Relaxed crystal structures

HgFeF6 (P-1), relaxed in r2SCAN+U+rVV10:
{"group": "P-1", "cell": {"a": 4.999, "b": 5.003, "c": 5.345, "alpha": 67.15, "beta": 68.23, "gamma": 62.85}, "sites": [["Hg", "1a", 0, 0, 0], ["Fe", "1h", 0.5, 0.5, 0.5], ["F", "2i", 0.1466, 0.4541, 0.7215], ["F", "2i", 0.2669, 0.8998, 0.2662], ["F", "2i", 0.4843, 0.7056, 0.7149]]}

FeF2 (P42/mnm), relaxed in r2SCAN+U+rVV10:
{"group": "P4_2/mnm", "cell": {"a": 4.68, "c": 3.32}, "sites": [["Fe", "2a", 0, 0, 0], ["F", "4f", 0.3011, 0.3011, 0]]}

Fe2F5 (C2/c), relaxed in r2SCAN+U+rVV10:
{"group": "C2/c", "cell": {"a": 7.329, "b": 7.494, "c": 7.305, "beta": 119.61}, "sites": [["Fe", "4a", 0, 0, 0], ["Fe", "4b", 0, 0.5, 0], ["F", "4e", 0, 0.0698, 0.25], ["F", "8f", 0.3038, -0.0277, 0.1563], ["F", "8f", 0.0259, 0.249, -0.0428]]}

FeF2 (P2/m), relaxed in r2SCAN+U+rVV10:
{"group": "P2/m", "cell": {"a": 10.061, "b": 3.329, "c": 4.463, "beta": 102.99}, "sites": [["Fe", "1a", 0, 0, 0], ["Fe", "2n", 0.2558, 0.5, -0.1222], ["Fe", "1g", 0.5, 0, 0.5], ["F", "2m", 0.1284, 0, -0.2925], ["F", "2n", 0.1268, 0.5, 0.1686], ["F", "2n", 0.3914, 0.5, -0.3818], ["F", "2m", 0.3656, 0, 0.1012]]}

FeF2 (C2/m), relaxed in r2SCAN+U+rVV10:
{"group": "C2/m", "cell": {"a": 14.632, "b": 3.322, "c": 4.584, "beta": 97.82}, "sites": [["Fe", "2a", 0, 0, 0], ["Fe", "4i", 0.6622, 0, 0.5694], ["F", "4i", 0.754, 0, 0.2741], ["F", "4i", 0.5728, 0, 0.858], ["F", "4i", 0.0895, 0, 0.3669]]}

Fe3F8 (C2/m), relaxed in r2SCAN+U+rVV10:
{"group": "C2/m", "cell": {"a": 9.55, "b": 6.107, "c": 4.809, "beta": 88.04}, "sites": [["Fe", "2a", 0, 0, 0], ["Fe", "4f", 0.25, 0.25, 0.5], ["F", "4i", 0.1667, 0, 0.2846], ["F", "4i", 0.3388, 0, 0.6751], ["F", "8j", 0.1007, 0.2263, -0.236]]}

FeF4 (Fdd2), relaxed in r2SCAN+U+rVV10:
{"group": "Fdd2", "cell": {"a": 9.66, "b": 8.966, "c": 5.346}, "sites": [["Fe", "8a", 0, 0, 0], ["F", "16b", 0.1665, 0.144, 0.0014], ["F", "16b", 0.0789, -0.11, 0.2201]]}

FeF4 (R-3), relaxed in r2SCAN+U+rVV10:
{"group": "R-3", "cell": {"a": 10.467, "c": 6.052}, "sites": [["Fe", "9e", 0.5, 0, 0], ["F", "18f", -0.1904, -0.147, 0.1722], ["F", "18f", -0.2546, -0.2202, 0.5833]]}

FeF2 (C2/m), relaxed in r2SCAN+U+rVV10:
{"group": "C2/m", "cell": {"a": 5.169, "b": 9.444, "c": 4.416, "beta": 89.75}, "sites": [["Fe", "2a", 0, 0, 0], ["Fe", "4h", 0, 0.3359, 0.5], ["F", "4i", 0.323, 0, 0.2529], ["F", "8j", -0.1745, 0.1671, 0.2559]]}

FeF2 (P2/m), relaxed in r2SCAN+U+rVV10:
{"group": "P2/m", "cell": {"a": 5.285, "b": 6.424, "c": 4.271, "beta": 89.76}, "sites": [["Fe", "1a", 0, 0, 0], ["Fe", "1f", 0, 0.5, 0.5], ["Fe", "2l", 0.5, 0.2422, 0.5], ["F", "2m", 0.323, 0, 0.2528], ["F", "2n", 0.3269, 0.5, 0.2742], ["F", "4o", 0.825, 0.2478, 0.2542]]}

FeF2 (C2/m), relaxed in r2SCAN:
{"group": "C2/m", "cell": {"a": 5.238, "b": 8.339, "c": 4.799, "beta": 87.37}, "sites": [["Fe", "2a", 0, 0, 0], ["Fe", "4h", 0, 0.3577, 0.5], ["F", "4i", 0.3124, 0, 0.2248], ["F", "8j", -0.1676, 0.1714, 0.2731]]}
